Relaxed crystal structures

CaGeSe2 (P21/c), relaxed in r2SCAN+rVV10:
{"group": "P2_1/c", "cell": {"a": 5.87, "b": 11.8, "c": 5.859, "beta": 90.51}, "sites": [["Ca", "4e", -0.0042, 0.1251, 0.7444], ["Ge", "4e", 0.5237, 0.1426, 0.2615], ["Se", "4e", 0.4991, 0.1413, 0.7054], ["Se", "4e", 0.9633, 0.1255, 0.2452]]}

SrGeSe2 (P21/c), relaxed in r2SCAN+rVV10:
{"group": "P2_1/c", "cell": {"a": 6.043, "b": 11.847, "c": 6.149, "beta": 93.63}, "sites": [["Sr", "4e", -0.0865, 0.1166, 0.7366], ["Ge", "4e", 0.4535, 0.1327, 0.2242], ["Se", "4e", 0.4122, 0.1605, 0.6326], ["Se", "4e", 0.8703, 0.1231, 0.2329]]}
